Relaxed structures: Li2SrAg2P2

Films of Li2SrAg2P2 with (10-11) faces were cut to different thicknesses. Each has the bulk's composition, and bare surfaces. Indices refer to the conventional cell of the ordered crystal (R-3m). The in-plane lattice was held at the bulk's, and all atoms relaxed.

Li2SrAg2P2 (R-3m), relaxed in PBEsol:
{"group": "R-3m", "cell": {"a": 4.3, "c": 23.373}, "sites": [["Ag", "6c", 0, 0, 0.4331], ["Li", "6c", 0, 0, 0.1408], ["P", "6c", 0, 0, 0.2488], ["Sr", "3a", 0, 0, 0]]}

The (10-11) surface of Li2SrAg2P2 (R-3m), 3.7 Å film, relaxed in r2SCAN:
7
Lattice="8.2526 -0.0125 0 -1.1475 4.2105 0 0 0 16.1856" pbc="T T F"
Ag 4.35 3.447 6.054
P 1.504 0.41 7.816
Li 2.042 2.818 8.023
Sr 7.109 1.937 8.093
Li 3.922 1.069 8.163
P 4.461 3.477 8.37
Ag 1.615 0.44 10.131

The (10-11) surface of Li2SrAg2P2 (R-3m), 3.7 Å film, relaxed in PBEsol:
7
Lattice="8.177 0 0 -1.1307 4.1488 0 0 0 16.1856" pbc="T T F"
Ag 4.266 3.391 6.155
P 1.481 0.404 7.733
Li 2.023 2.78 8.026
Sr 7.046 1.92 8.093
Li 3.892 1.061 8.159
P 4.434 3.437 8.453
Ag 1.649 0.449 10.03

The (10-11) surface of Li2SrAg2P2 (R-3m), 7.4 Å film, relaxed in r2SCAN:
14
Lattice="8.2526 -0.0125 0 -1.1475 4.2105 0 0 0 19.8632" pbc="T T F"
Ag 6.915 4.146 6.687
Li 4.525 1.233 6.908
P 1.997 0.544 7.825
Li 2.483 2.938 7.817
P 4.883 3.592 8.043
Sr -0.537 2.115 8.752
Ag 4.278 1.166 9.462
Ag 1.69 0.461 10.401
Sr 5.357 3.722 11.111
P -0.063 2.245 11.821
P 3.971 1.082 12.039
Li 2.337 2.898 12.047
Li 1.443 0.393 12.956
Ag 6.158 1.678 13.176

The (10-11) surface of Li2SrAg2P2 (R-3m), 7.4 Å film, relaxed in PBEsol:
14
Lattice="8.177 0 0 -1.1307 4.1488 0 0 0 19.8632" pbc="T T F"
Ag 6.829 4.09 6.738
Li 4.447 1.212 6.893
P 1.946 0.53 7.881
Li 2.439 2.893 7.925
P 4.814 3.54 8.068
Sr -0.557 2.077 8.783
Ag 4.25 1.158 9.433
Ag 1.666 0.454 10.43
Sr 5.342 3.684 11.08
P -0.029 2.221 11.795
Li 2.346 2.868 11.938
P 3.969 1.082 11.982
Li 1.468 0.4 12.97
Ag 6.133 1.671 13.126

The (10-11) surface of Li2SrAg2P2 (R-3m), 11.0 Å film, relaxed in r2SCAN:
21
Lattice="8.2526 -0.0125 0 -1.1475 4.2105 0 0 0 23.5408" pbc="T T F"
Ag 6.79 4.112 6.684
Li 4.466 1.217 7.017
P 1.987 0.541 7.514
Li 2.471 2.935 7.672
P 4.878 3.591 8.286
Sr -0.469 2.134 8.676
Ag 4.747 1.294 9.605
Ag 1.939 0.528 10.083
Li 2.852 3.039 10.816
P 0.471 2.39 11.48
Sr 5.965 3.887 11.77
P 4.353 1.186 12.061
Li 1.972 0.537 12.725
Ag 2.885 3.048 13.458
Ag 0.077 2.282 13.936
Sr 5.293 1.442 14.864
P 7.051 4.183 15.255
Li 2.353 0.641 15.868
P 2.837 3.035 16.027
Li 0.358 2.359 16.524
Ag 5.139 3.662 16.857

The (10-11) surface of Li2SrAg2P2 (R-3m), 11.0 Å film, relaxed in PBEsol:
21
Lattice="8.177 0 0 -1.1307 4.1488 0 0 0 23.5408" pbc="T T F"
Ag 6.74 4.065 6.775
Li 4.443 1.211 7.026
P 1.972 0.538 7.607
Li 2.464 2.9 7.793
P 4.851 3.55 8.35
Sr -0.453 2.105 8.756
Ag 4.697 1.28 9.599
Ag 1.935 0.527 10.167
Li 2.853 3.006 10.752
P 0.491 2.362 11.511
Sr 5.916 3.841 11.77
P 4.294 1.17 12.03
Li 1.932 0.526 12.788
Ag 2.849 3.005 13.374
Ag 0.088 2.252 13.942
Sr 5.238 1.427 14.785
P 6.981 4.131 15.191
Li 2.321 0.632 15.748
P 2.813 2.995 15.934
Li 0.342 2.322 16.515
Ag 5.091 3.616 16.765
